Relaxed crystal structures

Sc2GeS5 (P63/mmc), relaxed in r2SCAN+rVV10:
{"group": "P6_3/mmc", "cell": {"a": 3.587, "c": 32.104}, "sites": [["Sc", "4e", 0, 0, 0.1956], ["Ge", "2a", 0, 0, 0], ["S", "2c", "1/3", "2/3", 0.25], ["S", "4f", "1/3", "2/3", 0.5416], ["S", "4f", "1/3", "2/3", 0.6556]]}

Sc2GeS5 (P-1), relaxed in r2SCAN+rVV10:
{"group": "P-1", "cell": {"a": 9.488, "b": 10.361, "c": 7.373, "alpha": 90.83, "beta": 100.77, "gamma": 105.63}, "sites": [["Sc", "2i", 0.321, 0.7028, 0.458], ["Sc", "2i", 0.3078, 0.7019, 0.9546], ["Sc", "2i", 0.0965, 0.3871, 0.6407], ["Sc", "2i", 0.1071, 0.915, 0.1618], ["Ge", "2i", 0.2961, 0.0655, 0.7081], ["Ge", "2i", 0.2893, 0.3298, 0.1854], ["S", "2i", 0.0871, 0.1548, 0.1478], ["S", "2i", 0.1159, 0.6701, 0.1685], ["S", "2i", 0.2971, 0.4517, 0.9415], ["S", "2i", 0.3058, 0.9502, 0.9581], ["S", "2i", 0.0947, 0.1407, 0.6432], ["S", "2i", 0.1162, 0.6391, 0.6495], ["S", "2i", 0.2994, 0.4477, 0.4432], ["S", "2i", 0.3071, 0.9499, 0.4595], ["S", "2i", 0.4879, 0.2484, 0.2382], ["S", "2i", 0.489, 0.25, 0.7528]]}

Sc2GeS5 (P21/c), relaxed in r2SCAN+rVV10:
{"group": "P2_1/c", "cell": {"a": 9.74, "b": 6.02, "c": 12.828, "beta": 110.46}, "sites": [["Sc", "4e", 0.2983, 0.0184, 0.1819], ["Sc", "4e", 0.0959, 0.5006, 0.9067], ["Ge", "4e", 0.7011, 0.0785, 0.1388], ["S", "4e", 0.3016, 0.7675, 0.0184], ["S", "4e", 0.1079, 0.759, 0.235], ["S", "4e", 0.5225, 0.237, 0.1817], ["S", "4e", 0.305, 0.2829, 0.8649], ["S", "4e", 0.1039, 0.272, 0.0665]]}

Sc2GeS5 (Imm2), relaxed in r2SCAN+rVV10:
{"group": "Imm2", "cell": {"a": 3.655, "b": 18.224, "c": 5.147}, "sites": [["Sc", "4d", 0, 0.1938, 0.5], ["Ge", "2b", 0, 0.5, 0.7932], ["S", "2a", 0, 0, 0.0346], ["S", "4d", 0, 0.5964, 0.0565], ["S", "4d", 0, 0.2081, 0.0052]]}

Sc2GeS5 (Pmm2), relaxed in r2SCAN+rVV10:
{"group": "Pmm2", "cell": {"a": 3.624, "b": 18.274, "c": 5.163}, "sites": [["Sc", "2g", 0, 0.2882, 0.5], ["Sc", "2h", 0.5, 0.4002, 0.0055], ["Ge", "2h", 0.5, 0.096, 0.2868], ["S", "1c", 0.5, 0, 0.5519], ["S", "2g", 0, 0.101, 0.026], ["S", "2h", 0.5, 0.1901, 0.5582], ["S", "2g", 0, 0.3025, 0.005], ["S", "2h", 0.5, 0.3861, 0.5055], ["S", "1b", 0, 0.5, 0.0054]]}

Sc2GeS5 (C2/m), relaxed in r2SCAN+rVV10:
{"group": "C2/m", "cell": {"a": 6.358, "b": 18.047, "c": 7.541, "beta": 126.36}, "sites": [["Sc", "4g", 0, 0.307, 0], ["Sc", "4h", 0, 0.3064, 0.5], ["Ge", "4i", 0.2819, 0, 0.1412], ["S", "4i", -0.0005, 0, 0.2241], ["S", "8j", 0.5513, 0.0963, 0.2761], ["S", "8j", -0.0008, 0.2093, 0.7513]]}

Sc2GeS5 (Cmmm), relaxed in r2SCAN+rVV10:
{"group": "Cmmm", "cell": {"a": 7.447, "b": 10.279, "c": 18.121}, "sites": [["Sc", "8m", 0.25, 0.25, 0.2877], ["Sc", "4k", 0, 0, 0.4005], ["Sc", "4l", 0, 0.5, 0.4001], ["Ge", "8n", 0, 0.1411, 0.0961], ["S", "4i", 0, 0.2766, 0], ["S", "8o", 0.2259, 0, 0.0994], ["S", "8n", 0, 0.2793, 0.19], ["S", "8o", 0.2482, 0, 0.3032], ["S", "8n", 0, 0.2503, 0.385], ["S", "4h", 0.2503, 0, 0.5]]}

Sc2GeS5 (C2/c), relaxed in r2SCAN+rVV10:
{"group": "I2/a", "cell": {"a": 14.759, "b": 7.789, "c": 11.707, "beta": 97.34}, "sites": [["Sc", "8f", 0.2168, 1.0186, 0.1657], ["Sc", "8f", 0.1238, 0.0795, 0.4439], ["Ge", "8f", 0.062, 0.6558, 0.3863], ["S", "8f", 0.0449, 0.8195, 0.5343], ["S", "8f", 0.9456, 0.5567, 0.2714], ["S", "8f", 0.1853, 0.7765, 0.3326], ["S", "8f", 0.1418, 0.4226, 0.4509], ["S", "8f", 0.284, 0.1392, 0.3619]]}

Sc2GeS5 (Pmmn), relaxed in r2SCAN+rVV10:
{"group": "Pmmn", "origin": 1, "cell": {"a": 3.655, "b": 18.231, "c": 5.146}, "sites": [["Sc", "4e", 0, 0.1938, 0.2445], ["Ge", "2b", 0, 0.5, 0.9625], ["S", "2a", 0, 0, 0.7788], ["S", "4e", 0, 0.4037, 0.6992], ["S", "4e", 0, 0.2081, 0.7495]]}
